Relaxed structures from a DFT study of S on N's site in TaN (P-6m2)

They can include metastable forms and reference structures, such as a clean host or a free molecule. Learned potentials proposed many of the starting structures, and made any amorphous part.

A periodic cell (N47STa48), relaxed in PBEsol:
96
Lattice="0 -10.1294 0 -8.7723 5.0647 0 0 0 -11.4834" pbc="T T T"
Ta -0.074 -5.021 -11.43
Ta -7.31 -2.617 -11.43
Ta -5.774 0.043 -11.43
N -0.011 -8.454 -10.035
N -2.916 -8.436 -10.049
N -4.386 -5.908 -10.046
N -1.479 -5.911 -10.035
N -5.837 -3.389 -10.035
N -2.932 -3.371 -10.049
N -0.006 -3.36 -10.035
N -7.31 -0.843 -10.025
N -4.369 -0.846 -10.035
N -1.462 -0.843 -10.046
N -5.842 1.705 -10.035
N -7.31 4.212 -10.049
Ta -4.383 -7.594 -8.611
Ta -1.464 -7.597 -8.611
Ta -5.848 -5.068 -8.611
Ta -2.927 -5.062 -8.611
Ta 0 -5.064 -8.604
Ta -7.31 -2.532 -8.604
Ta -4.384 -2.533 -8.611
Ta -1.465 -2.529 -8.611
Ta -5.848 0.001 -8.604
Ta -2.92 0.002 -8.611
Ta 0 -0.003 -8.611
Ta -7.31 2.535 -8.611
N -2.922 -8.439 -7.18
N -0.002 -8.444 -7.18
N -4.386 -5.908 -7.18
N -1.466 -5.908 -7.18
N -5.846 -3.379 -7.18
N -2.926 -3.375 -7.18
N -0.002 -3.372 -7.18
N -7.31 -0.843 -7.18
N -4.382 -0.844 -7.18
N -1.462 -0.843 -7.18
N -5.846 1.693 -7.18
N -7.31 4.219 -7.18
Ta 0 -5.064 -5.756
Ta -7.31 -2.532 -5.756
Ta -5.848 0.001 -5.756
Ta -4.383 -7.594 -5.748
Ta -1.464 -7.597 -5.748
Ta -5.848 -5.068 -5.748
Ta -2.927 -5.062 -5.748
Ta -4.384 -2.533 -5.748
Ta -1.465 -2.529 -5.748
Ta -2.92 0.002 -5.748
Ta 0 -0.003 -5.748
Ta -7.31 2.535 -5.748
N -0.011 -8.454 -4.324
N -2.916 -8.436 -4.31
N -4.386 -5.908 -4.314
N -1.479 -5.911 -4.324
N -5.837 -3.389 -4.324
N -2.932 -3.371 -4.31
N -0.006 -3.36 -4.324
N -7.31 -0.843 -4.335
N -4.369 -0.846 -4.324
N -1.462 -0.843 -4.314
N -5.842 1.705 -4.324
N -7.31 4.212 -4.31
Ta -4.373 -7.585 -2.876
Ta -1.457 -7.593 -2.874
Ta -5.845 -5.081 -2.876
Ta -2.94 -5.058 -2.876
Ta -0.074 -5.021 -2.929
Ta -7.31 -2.617 -2.929
Ta -4.391 -2.529 -2.874
Ta -1.475 -2.521 -2.876
Ta -5.774 0.043 -2.929
Ta -2.908 0.007 -2.876
Ta -0.003 -0.016 -2.876
Ta -7.31 2.527 -2.874
N -2.908 -8.431 -1.438
N -4.386 -5.908 -1.438
N -1.484 -5.891 -1.438
N -8.768 -3.403 -1.438
N -5.852 -3.403 -1.438
N -2.94 -3.366 -1.438
N -0.026 -3.365 -1.438
S -7.31 -0.843 -1.438
N -4.364 -0.826 -1.438
N -1.462 -0.843 -1.438
N -5.822 1.699 -1.438
N -7.31 4.203 -1.438
Ta -4.373 -7.585 0
Ta -1.457 -7.593 -0.001
Ta -5.845 -5.081 0
Ta -2.94 -5.058 0
Ta -4.391 -2.529 -0.002
Ta -1.475 -2.521 0
Ta -2.908 0.007 0
Ta -0.003 -0.016 0
Ta -7.31 2.527 -0.001
